Relaxed structures: P63/mmc Cr2AlC(0001) on Pnma Ir3Si4(100)

12 cells of Cr2AlC(0001) on 4 of Ir3Si4(100), with [11-20] along [001]; the film is strained by +2.5% and +0.6% in the plane and −1.3% along its normal. The learned potential PET-MAD placed the film on the substrate, for up to three pairs of terminations. DFT then relaxed up to 6 Å on each side of the interface, with the rest of the substrate held and the rest of the film rigid, and the same atoms of each slab alone.

The strained slab of P63/mmc Cr2AlC(0001) alone (24 Al, 24 C and 48 Cr atoms), relaxed in r2SCAN+rVV10:
96
Lattice="0 5.7901 0 -14.764 0 0 0 0 24" pbc="T T F"
Cr -13.829 0.938 6.788
Cr -8.907 0.938 6.788
Cr -3.986 0.938 6.788
Cr -11.368 2.385 6.788
Cr -6.447 2.386 6.788
Cr -1.525 2.386 6.788
Cr -13.829 3.833 6.788
Cr -8.907 3.833 6.788
Cr -3.986 3.833 6.788
Cr -11.368 5.28 6.788
Cr -6.446 5.28 6.788
Cr -1.525 5.28 6.788
C -10.55 0.938 7.775
C -5.629 0.938 7.775
C -0.707 0.938 7.775
C -13.011 2.386 7.775
C -8.089 2.385 7.775
C -3.168 2.386 7.775
C -10.55 3.833 7.775
C -5.629 3.833 7.776
C -0.707 3.833 7.776
C -13.011 5.281 7.775
C -8.089 5.281 7.776
C -3.168 5.281 7.776
Cr -12.19 0.938 8.849
Cr -7.269 0.938 8.849
Cr -2.347 0.938 8.849
Cr -14.651 2.385 8.849
Cr -9.729 2.385 8.849
Cr -4.808 2.385 8.849
Cr -12.19 3.833 8.849
Cr -7.269 3.833 8.85
Cr -2.347 3.833 8.849
Cr -14.651 5.28 8.849
Cr -9.73 5.28 8.849
Cr -4.808 5.28 8.849
Al -13.843 0.936 10.92
Al -8.922 0.936 10.92
Al -4 0.936 10.92
Al -11.383 2.384 10.92
Al -6.461 2.383 10.92
Al -1.54 2.384 10.92
Al -13.843 3.831 10.92
Al -8.922 3.831 10.92
Al -4.001 3.831 10.92
Al -11.383 5.279 10.92
Al -6.462 5.279 10.92
Al -1.54 5.279 10.92
Cr -12.193 0.934 12.985
Cr -7.271 0.934 12.985
Cr -2.35 0.934 12.985
Cr -14.653 2.381 12.985
Cr -9.732 2.381 12.985
Cr -4.811 2.381 12.985
Cr -12.193 3.829 12.985
Cr -7.271 3.829 12.985
Cr -2.35 3.829 12.985
Cr -14.653 5.277 12.985
Cr -9.732 5.277 12.985
Cr -4.811 5.277 12.985
C -10.55 0.934 14.051
C -5.628 0.934 14.051
C -0.707 0.934 14.051
C -13.011 2.382 14.051
C -8.089 2.382 14.051
C -3.168 2.382 14.051
C -10.55 3.83 14.051
C -5.628 3.83 14.051
C -0.707 3.83 14.051
C -13.011 5.277 14.051
C -8.089 5.277 14.051
C -3.168 5.277 14.051
Cr -13.827 0.934 15.091
Cr -8.906 0.934 15.091
Cr -3.985 0.934 15.091
Cr -11.367 2.381 15.091
Cr -6.445 2.381 15.091
Cr -1.524 2.381 15.091
Cr -13.827 3.829 15.091
Cr -8.906 3.829 15.091
Cr -3.985 3.829 15.091
Cr -11.367 5.277 15.091
Cr -6.445 5.277 15.091
Cr -1.524 5.277 15.091
Al -12.183 0.936 17.241
Al -7.261 0.936 17.241
Al -2.34 0.936 17.241
Al -14.643 2.384 17.241
Al -9.722 2.384 17.241
Al -4.801 2.384 17.241
Al -12.183 3.831 17.241
Al -7.261 3.831 17.241
Al -2.34 3.831 17.241
Al -14.643 5.279 17.241
Al -9.722 5.279 17.241
Al -4.801 5.279 17.241

The interface (24 Al, 24 C, 48 Cr, 48 Ir and 64 Si atoms), relaxed in r2SCAN+rVV10:
208
Lattice="0 5.7901 0 -14.764 0 0 0 0 43.2" pbc="T T F"
Si -11.995 2.576 6.636
Si -8.304 2.576 6.636
Si -4.613 2.576 6.636
Si -0.922 2.576 6.636
Ir -13.842 1.188 6.975
Ir -10.151 1.188 6.975
Ir -6.46 1.188 6.975
Ir -2.769 1.188 6.975
Ir -11.997 4.546 8.03
Ir -8.306 4.546 8.03
Ir -4.615 4.546 8.03
Ir -0.924 4.546 8.03
Si -13.842 3.057 8.369
Si -10.152 3.057 8.369
Si -6.46 3.057 8.369
Si -2.769 3.057 8.369
Si -13.84 0.388 9.139
Si -10.149 0.388 9.139
Si -6.458 0.388 9.139
Si -2.767 0.388 9.139
Si -11.995 3.535 10.138
Si -8.303 3.535 10.138
Si -4.612 3.535 10.138
Si -0.921 3.535 10.138
Ir -13.842 2.257 10.722
Ir -10.151 2.257 10.722
Ir -6.46 2.257 10.722
Ir -2.769 2.257 10.722
Ir -11.998 0.01 10.761
Ir -8.307 0.01 10.761
Ir -4.616 0.01 10.761
Ir -0.925 0.01 10.761
Si -13.841 4.536 11.767
Si -10.15 4.536 11.767
Si -6.459 4.536 11.767
Si -2.768 4.536 11.767
Si -11.996 1.641 12.52
Si -8.305 1.641 12.52
Si -4.614 1.641 12.52
Si -0.923 1.641 12.52
Ir -13.841 2.893 13.536
Ir -10.15 2.893 13.536
Ir -6.459 2.893 13.536
Ir -2.768 2.893 13.536
Ir -11.996 5.17 13.576
Ir -8.305 5.17 13.576
Ir -4.614 5.17 13.576
Ir -0.923 5.17 13.576
Si -13.841 0.646 14.149
Si -10.15 0.646 14.149
Si -6.459 0.646 14.149
Si -2.768 0.646 14.149
Si -11.996 3.342 15.146
Si -8.305 3.342 15.146
Si -4.614 3.342 15.146
Si -0.923 3.342 15.146
Si -11.996 0.152 15.921
Si -8.305 0.152 15.921
Si -4.614 0.152 15.921
Si -0.923 0.152 15.921
Ir -13.841 1.764 16.265
Ir -10.15 1.764 16.265
Ir -6.459 1.764 16.265
Ir -2.768 1.764 16.265
Ir -11.996 4.026 17.45
Ir -8.305 4.026 17.45
Ir -4.614 4.026 17.45
Ir -0.923 4.026 17.45
Si -13.841 5.638 17.795
Si -10.15 5.638 17.795
Si -6.459 5.638 17.795
Si -2.768 5.638 17.795
Si -13.841 2.448 18.569
Si -10.15 2.448 18.569
Si -6.459 2.448 18.569
Si -2.768 2.448 18.569
Si -8.301 5.126 19.582
Si -4.619 5.137 19.581
Si -0.914 5.129 19.601
Si -11.983 5.175 19.597
Ir -13.852 0.646 20.109
Ir -10.109 0.629 20.121
Ir -6.463 0.604 20.126
Ir -2.764 0.61 20.146
Ir -11.964 2.902 20.143
Ir -8.282 2.885 20.178
Ir -4.638 2.881 20.169
Ir -0.901 2.907 20.261
Si -13.757 4.148 21.229
Si -6.47 4.106 21.219
Si -2.804 4.097 21.202
Si -10.177 4.168 21.19
Si -0.866 1.17 21.923
Si -4.636 1.238 21.965
Si -8.399 1.299 22.018
Si -12.068 1.867 22.192
Ir -13.697 0.141 22.856
Ir -10.368 0.12 22.926
Ir -8.562 3.543 22.94
Ir -6.536 5.758 22.919
Ir -4.594 3.504 22.96
Ir -2.689 5.755 22.983
Ir -1.712 2.962 23.173
Si -6.602 2.335 23.768
Ir -12.362 3.723 23.845
Si -14.31 2.304 24.004
Si -10.291 2.432 24.056
Si -0.589 4.841 24.083
Si -3.492 1.906 24.289
Si -8.425 5.442 24.262
Si -4.731 5.409 24.342
Si -12.073 0.516 24.439
Cr -14.056 0.744 25.952
Cr -1.807 2.292 26.03
Cr -9.123 3.657 26.015
Cr -4.27 3.674 26.031
Cr -6.696 5.22 26.032
Cr -1.802 5.157 26.04
Cr -9.205 0.764 26.113
Cr -11.643 2.24 26.091
Cr -6.694 2.238 26.133
Cr -14.046 3.676 26.069
Cr -4.225 0.822 26.222
Cr -11.641 5.035 26.219
C -0.972 0.805 27.003
C -13.29 2.194 27.111
C -8.341 2.231 27.075
C -5.899 3.708 27.056
C -0.963 3.709 27.055
C -8.341 5.131 27.143
C -3.435 5.122 27.138
C -10.831 0.753 27.161
C -5.903 0.82 27.152
C -3.39 2.279 27.187
C -10.742 3.637 27.16
C -13.27 5.113 27.152
Cr -0.155 2.216 28.113
Cr -7.52 3.703 28.144
Cr -0.155 5.144 28.124
Cr -12.482 0.778 28.194
Cr -7.542 0.797 28.182
Cr -2.561 0.794 28.17
Cr -9.986 2.216 28.175
Cr -5.067 2.28 28.194
Cr -12.462 3.631 28.196
Cr -2.589 3.718 28.153
Cr -9.976 5.1 28.193
Cr -5.084 5.117 28.184
Al -14.124 0.796 30.235
Al -4.255 0.792 30.237
Al -6.721 2.249 30.243
Al -1.791 2.243 30.236
Al -14.118 3.679 30.223
Al -9.171 3.67 30.244
Al -4.249 3.699 30.245
Al -11.651 5.119 30.25
Al -6.722 5.127 30.244
Al -1.786 5.139 30.242
Al -9.179 0.782 30.257
Al -11.64 2.225 30.252
Cr -12.45 0.789 32.307
Cr -7.529 0.789 32.307
Cr -2.607 0.789 32.307
Cr -9.99 2.237 32.307
Cr -5.068 2.237 32.307
Cr -0.147 2.237 32.307
Cr -12.45 3.684 32.307
Cr -7.529 3.684 32.307
Cr -2.607 3.684 32.307
Cr -9.99 5.132 32.307
Cr -5.068 5.132 32.307
Cr -0.147 5.132 32.307
C -10.808 0.79 33.373
C -5.886 0.79 33.373
C -0.965 0.79 33.373
C -13.268 2.238 33.373
C -8.347 2.238 33.373
C -3.426 2.238 33.373
C -10.808 3.685 33.373
C -5.886 3.685 33.373
C -0.965 3.685 33.373
C -13.268 5.133 33.373
C -8.347 5.133 33.373
C -3.426 5.133 33.373
Cr -14.085 0.789 34.413
Cr -9.164 0.789 34.413
Cr -4.242 0.789 34.413
Cr -11.624 2.237 34.413
Cr -6.703 2.237 34.413
Cr -1.782 2.237 34.413
Cr -14.085 3.684 34.413
Cr -9.164 3.684 34.413
Cr -4.242 3.684 34.413
Cr -11.624 5.132 34.413
Cr -6.703 5.132 34.413
Cr -1.782 5.132 34.413
Al -12.44 0.791 36.563
Al -7.519 0.791 36.563
Al -2.598 0.791 36.563
Al -9.98 2.239 36.563
Al -5.058 2.239 36.563
Al -0.137 2.239 36.563
Al -12.44 3.687 36.563
Al -7.519 3.687 36.563
Al -2.598 3.687 36.563
Al -9.98 5.134 36.563
Al -5.058 5.134 36.563
Al -0.137 5.134 36.563

The interface (24 Al, 24 C, 48 Cr, 48 Ir and 64 Si atoms), relaxed in r2SCAN+rVV10:
208
Lattice="0 5.7901 0 -14.764 0 0 0 0 43.2" pbc="T T F"
Si -13.845 0.451 6.536
Si -10.154 0.451 6.536
Si -6.463 0.451 6.536
Si -2.772 0.451 6.536
Si -11.999 3.456 7.445
Si -8.308 3.456 7.445
Si -4.617 3.456 7.445
Si -0.926 3.456 7.445
Ir -12 5.743 8.02
Ir -8.309 5.743 8.02
Ir -4.618 5.743 8.02
Ir -0.927 5.743 8.02
Ir -13.846 2.203 8.096
Ir -10.155 2.203 8.096
Ir -6.464 2.203 8.096
Ir -2.773 2.203 8.096
Si -13.845 4.491 9.031
Si -10.155 4.491 9.031
Si -6.464 4.491 9.031
Si -2.773 4.491 9.031
Si -11.999 1.642 9.814
Si -8.308 1.642 9.814
Si -4.617 1.642 9.814
Si -0.926 1.642 9.814
Ir -13.846 2.914 10.876
Ir -10.155 2.914 10.876
Ir -6.464 2.914 10.876
Ir -2.773 2.914 10.876
Ir -11.998 5.169 10.869
Ir -8.307 5.169 10.869
Ir -4.616 5.169 10.869
Ir -0.925 5.169 10.869
Si -13.843 0.644 11.438
Si -10.152 0.644 11.438
Si -6.461 0.644 11.438
Si -2.77 0.644 11.438
Si -11.996 3.342 12.447
Si -8.305 3.342 12.447
Si -4.614 3.342 12.447
Si -0.923 3.342 12.447
Si -11.996 0.152 13.221
Si -8.305 0.152 13.221
Si -4.614 0.152 13.221
Si -0.923 0.152 13.221
Ir -13.841 1.764 13.566
Ir -10.15 1.764 13.566
Ir -6.459 1.764 13.566
Ir -2.768 1.764 13.566
Ir -11.996 4.026 14.751
Ir -8.305 4.026 14.751
Ir -4.614 4.026 14.751
Ir -0.923 4.026 14.751
Si -13.841 5.638 15.095
Si -10.15 5.638 15.095
Si -6.459 5.638 15.095
Si -2.768 5.638 15.095
Si -13.841 2.448 15.87
Si -10.15 2.448 15.87
Si -6.459 2.448 15.87
Si -2.768 2.448 15.87
Si -11.996 5.144 16.867
Si -8.305 5.144 16.867
Si -4.614 5.144 16.867
Si -0.923 5.144 16.867
Ir -13.841 0.62 17.44
Ir -10.15 0.62 17.44
Ir -6.459 0.62 17.44
Ir -2.768 0.62 17.44
Ir -11.996 2.897 17.48
Ir -8.305 2.897 17.48
Ir -4.614 2.897 17.48
Ir -0.923 2.897 17.48
Si -13.841 4.149 18.496
Si -10.15 4.149 18.496
Si -6.459 4.149 18.496
Si -2.768 4.149 18.496
Si -11.988 1.296 19.297
Si -8.34 1.305 19.277
Si -4.584 1.306 19.276
Si -0.927 1.295 19.294
Ir -13.838 0.009 20.238
Ir -6.462 0.037 20.214
Ir -10.13 0.008 20.255
Ir -2.791 0.011 20.252
Ir -8.364 3.529 20.287
Ir -4.559 3.53 20.282
Ir -12.014 3.484 20.416
Ir -0.902 3.489 20.398
Si -6.461 2.32 20.841
Si -13.842 2.187 21.229
Si -10.181 2.185 21.205
Si -2.742 2.195 21.187
Si -11.985 5.514 21.709
Si -0.932 5.519 21.696
Si -8.305 5.456 21.779
Si -4.615 5.457 21.777
Si -4.66 2.966 22.648
Si -8.272 2.968 22.651
Si -0.908 3.219 22.829
Ir -6.452 1.318 22.945
Si -12.024 3.216 22.862
Ir -2.731 2.048 23.643
Ir -10.19 2.052 23.674
Ir -13.863 2.05 23.82
Ir -7.876 4.989 24.022
Ir -5.058 4.954 24.012
Ir -11.97 5.685 24.005
Ir -0.972 5.682 23.988
Si -2.848 4.319 24.25
Si -10.079 4.344 24.262
Si -13.864 4.373 24.296
Si -6.492 3.117 24.391
Cr -13.828 0.179 26.148
Cr -6.441 1.542 26.125
Cr -11.402 1.577 26.123
Cr -1.489 1.565 26.092
Cr -8.927 3.089 26.113
Cr -3.989 3.115 26.145
Cr -8.953 0.122 26.152
Cr -3.956 0.092 26.175
Cr -13.82 3.042 26.276
Cr -11.413 4.509 26.271
Cr -6.421 4.503 26.293
Cr -1.505 4.523 26.269
C -8.103 1.591 27.111
C -3.153 1.603 27.097
C -10.571 0.176 27.211
C -5.587 0.152 27.233
C -0.698 0.184 27.238
C -12.994 1.581 27.244
C -10.553 3.043 27.189
C -5.633 3.024 27.231
C -0.716 3.027 27.19
C -8.111 4.494 27.216
C -13.042 4.502 27.299
C -3.157 4.493 27.27
Cr -7.291 0.167 28.243
Cr -9.733 1.61 28.224
Cr -4.78 1.603 28.212
Cr -7.294 3.009 28.249
Cr -2.355 3.006 28.241
Cr -12.196 0.164 28.293
Cr -2.337 0.193 28.263
Cr -14.654 1.609 28.278
Cr -12.186 3.029 28.285
Cr -14.666 4.51 28.306
Cr -9.734 4.493 28.262
Cr -4.799 4.483 28.308
Al -8.922 0.165 30.331
Al -4.003 0.173 30.339
Al -11.369 1.6 30.344
Al -6.452 1.601 30.328
Al -1.54 1.603 30.346
Al -8.925 3.039 30.333
Al -3.996 3.025 30.341
Al -6.483 4.491 30.331
Al -1.565 4.492 30.345
Al -13.85 0.163 30.353
Al -13.844 3.046 30.353
Al -11.379 4.494 30.352
Cr -12.193 0.153 32.406
Cr -7.272 0.153 32.406
Cr -2.351 0.153 32.406
Cr -14.654 1.601 32.406
Cr -9.732 1.601 32.406
Cr -4.811 1.601 32.406
Cr -12.193 3.048 32.406
Cr -7.272 3.048 32.406
Cr -2.351 3.048 32.406
Cr -14.654 4.495 32.406
Cr -9.732 4.495 32.406
Cr -4.811 4.495 32.406
C -10.551 0.153 33.471
C -5.629 0.153 33.471
C -0.708 0.153 33.471
C -13.011 1.601 33.471
C -8.09 1.601 33.471
C -3.169 1.601 33.471
C -10.551 3.049 33.471
C -5.629 3.049 33.471
C -0.708 3.049 33.471
C -13.011 4.496 33.471
C -8.09 4.496 33.471
C -3.169 4.496 33.471
Cr -13.828 0.153 34.511
Cr -8.906 0.153 34.511
Cr -3.985 0.153 34.511
Cr -11.367 1.601 34.511
Cr -6.446 1.601 34.511
Cr -1.524 1.601 34.511
Cr -13.828 3.048 34.511
Cr -8.906 3.048 34.511
Cr -3.985 3.048 34.511
Cr -11.367 4.495 34.511
Cr -6.446 4.495 34.511
Cr -1.524 4.495 34.511
Al -12.183 0.155 36.661
Al -7.262 0.155 36.661
Al -2.341 0.155 36.661
Al -14.644 1.603 36.661
Al -9.723 1.603 36.661
Al -4.801 1.603 36.661
Al -12.183 3.05 36.661
Al -7.262 3.05 36.661
Al -2.341 3.05 36.661
Al -14.644 4.498 36.661
Al -9.723 4.498 36.661
Al -4.801 4.498 36.661
